Relaxed crystal structures

RbScZr2O6 (P-31m), relaxed in r2SCAN:
{"group": "P-31m", "cell": {"a": 5.569, "c": 6.853}, "sites": [["Sc", "1a", 0, 0, 0], ["Zr", "2c", "1/3", "2/3", 0], ["Rb", "1b", 0, 0, 0.5], ["O", "6k", 0.334, 0, 0.1479]]}

RbLaZrO4 (P-421m), relaxed in r2SCAN:
{"group": "P-42_1m", "cell": {"a": 5.785, "c": 13.921}, "sites": [["Rb", "4e", 0.2638, 0.7638, 0.5885], ["La", "4e", 0.2708, 0.7708, 0.9015], ["Zr", "4e", 0.2557, 0.7557, 0.2439], ["O", "2c", 0, 0.5, 0.2302], ["O", "2c", 0, 0.5, 0.8068], ["O", "4d", 0, 0, 0.2083], ["O", "4e", 0.1958, 0.6958, 0.0618], ["O", "4e", 0.2719, 0.7719, 0.3801]]}

KYZrO4 (P-421m), relaxed in r2SCAN:
{"group": "P-42_1m", "cell": {"a": 5.703, "c": 13.074}, "sites": [["K", "4e", 0.2673, 0.7673, 0.5882], ["Y", "4e", 0.2847, 0.7847, 0.9044], ["Zr", "4e", 0.2601, 0.7601, 0.2385], ["O", "2c", 0, 0.5, 0.2333], ["O", "2c", 0, 0.5, 0.823], ["O", "4d", 0, 0, 0.196], ["O", "4e", 0.1767, 0.6767, 0.0545], ["O", "4e", 0.2818, 0.7818, 0.3838]]}

KYZrO4 (P-421m), relaxed in PBEsol:
{"group": "P-42_1m", "cell": {"a": 5.672, "c": 13.01}, "sites": [["K", "4e", 0.2664, 0.7664, 0.5882], ["Y", "4e", 0.2847, 0.7847, 0.9045], ["Zr", "4e", 0.2602, 0.7602, 0.238], ["O", "2c", 0, 0.5, 0.2332], ["O", "2c", 0, 0.5, 0.8241], ["O", "4d", 0, 0, 0.1951], ["O", "4e", 0.1763, 0.6763, 0.0547], ["O", "4e", 0.2819, 0.7819, 0.384]]}

KScZrO4 (P-421m), relaxed in r2SCAN:
{"group": "P-42_1m", "cell": {"a": 5.63, "c": 12.687}, "sites": [["K", "4e", 0.2692, 0.7692, 0.5899], ["Sc", "4e", 0.3008, 0.8008, 0.9125], ["Zr", "4e", 0.2637, 0.7637, 0.2279], ["O", "2c", 0, 0.5, 0.2218], ["O", "2c", 0, 0.5, 0.8319], ["O", "4d", 0, 0, 0.1776], ["O", "4e", 0.1662, 0.6662, 0.0423], ["O", "4e", 0.2803, 0.7803, 0.3786]]}

K2CeY2Zr2O10 (I4/mmm), relaxed in r2SCAN:
{"group": "I4/mmm", "cell": {"a": 3.915, "c": 33.065}, "sites": [["Ce", "2a", 0, 0, 0], ["Y", "4e", 0, 0, 0.4248], ["Zr", "4e", 0, 0, 0.1451], ["K", "4e", 0, 0, 0.285], ["O", "8g", 0, 0.5, 0.041], ["O", "8g", 0, 0.5, 0.1254], ["O", "4e", 0, 0, 0.2031]]}

KLuZrO4 (P-421m), relaxed in r2SCAN:
{"group": "P-42_1m", "cell": {"a": 5.679, "c": 12.923}, "sites": [["K", "4e", 0.2687, 0.7687, 0.5887], ["Lu", "4e", 0.2891, 0.7891, 0.9065], ["Zr", "4e", 0.2613, 0.7613, 0.2345], ["O", "2c", 0, 0.5, 0.2314], ["O", "2c", 0, 0.5, 0.8278], ["O", "4d", 0, 0, 0.1894], ["O", "4e", 0.1719, 0.6719, 0.0513], ["O", "4e", 0.283, 0.783, 0.3817]]}

KNaY2Zr2O8 (P-421m), relaxed in r2SCAN:
{"group": "P-42_1m", "cell": {"a": 5.688, "c": 25.593}, "sites": [["K", "4e", 0.2676, 0.7676, 0.545], ["Na", "4e", 0.2074, 0.7074, 0.0334], ["Y", "4e", 0.2835, 0.7835, 0.195], ["Y", "4e", 0.2842, 0.7842, 0.7072], ["Zr", "4e", 0.2601, 0.7601, 0.3662], ["Zr", "4e", 0.2594, 0.7594, 0.878], ["O", "2c", 0, 0.5, 0.3633], ["O", "2c", 0, 0.5, 0.6655], ["O", "4d", 0, 0, 0.3443], ["O", "4e", 0.1771, 0.6771, 0.272], ["O", "4e", 0.2818, 0.7818, 0.4405], ["O", "2c", 0, 0.5, 0.8764], ["O", "2c", 0, 0.5, 0.1545], ["O", "4d", 0, 0, 0.144], ["O", "4e", 0.1768, 0.6768, 0.7842], ["O", "4e", 0.3029, 0.8029, 0.9515]]}

K2La2Zr3O10 (P21/c), relaxed in r2SCAN:
{"group": "P2_1/c", "cell": {"a": 15.932, "b": 5.713, "c": 5.741, "beta": 99.96}, "sites": [["Zr", "2c", 0, 0, 0.5], ["Zr", "4e", 0.2837, -0.0006, 0.6407], ["La", "4e", 0.1456, 1.0004, 0.1025], ["K", "4e", 0.4252, 0.0146, 0.2127], ["O", "4e", 0.0276, 0.6981, 0.3148], ["O", "4e", 0.1273, 0.0889, 0.5343], ["O", "4e", 0.2373, 0.7249, 0.3893], ["O", "4e", 0.2695, 0.2898, 0.8404], ["O", "4e", 0.4039, 0.9635, 0.7044]]}

KYZrO4 (Pmc21), relaxed in r2SCAN:
{"group": "Pmc2_1", "cell": {"a": 3.328, "b": 11.796, "c": 10.187}, "sites": [["K", "2a", 0, 0.4008, 0.752], ["K", "2b", 0.5, 0.1046, 0.2463], ["Zr", "2a", 0, 0.8597, 0.4179], ["Zr", "2a", 0, 0.3612, 0.4304], ["Y", "2b", 0.5, 0.6425, 0.5724], ["Y", "2b", 0.5, 0.14, 0.5758], ["O", "2a", 0, 0.9031, 0.2179], ["O", "2a", 0, 0.2307, 0.094], ["O", "2a", 0, 0.5269, 0.5071], ["O", "2a", 0, 0.1869, 0.4349], ["O", "2b", 0.5, 0.6095, 0.7965], ["O", "2b", 0.5, 0.252, 0.8783], ["O", "2b", 0.5, 0.9646, 0.4736], ["O", "2b", 0.5, 0.3325, 0.5593]]}

KYZrO4 (Pmmn), relaxed in r2SCAN:
{"group": "Pmmn", "origin": 2, "cell": {"a": 12.873, "b": 6.62, "c": 5.795}, "sites": [["K", "2a", 0.25, 0.25, 0.0081], ["K", "2b", 0.25, 0.75, 0.6315], ["Y", "4f", 0.9869, 0.25, -0.0025], ["Zr", "4d", 0, 0, 0.5], ["O", "4f", 0.0769, 0.25, 0.3389], ["O", "4f", 0.916, 0.25, 0.6419], ["O", "8g", 0.0834, 0.0076, 0.813]]}

KYZrO4 (Pbcm), relaxed in r2SCAN:
{"group": "Pbcm", "cell": {"a": 13.142, "b": 5.73, "c": 5.632}, "sites": [["K", "4d", 0.5877, 0.0231, 0.25], ["Y", "4d", 0.0969, 0.5333, 0.25], ["Zr", "4d", 0.2396, 0.0115, 0.25], ["O", "4c", 0.1822, 0.25, 0], ["O", "4c", 0.2211, 0.75, 0], ["O", "4d", 0.0556, 0.9076, 0.25], ["O", "4d", 0.3843, 0.0439, 0.25]]}
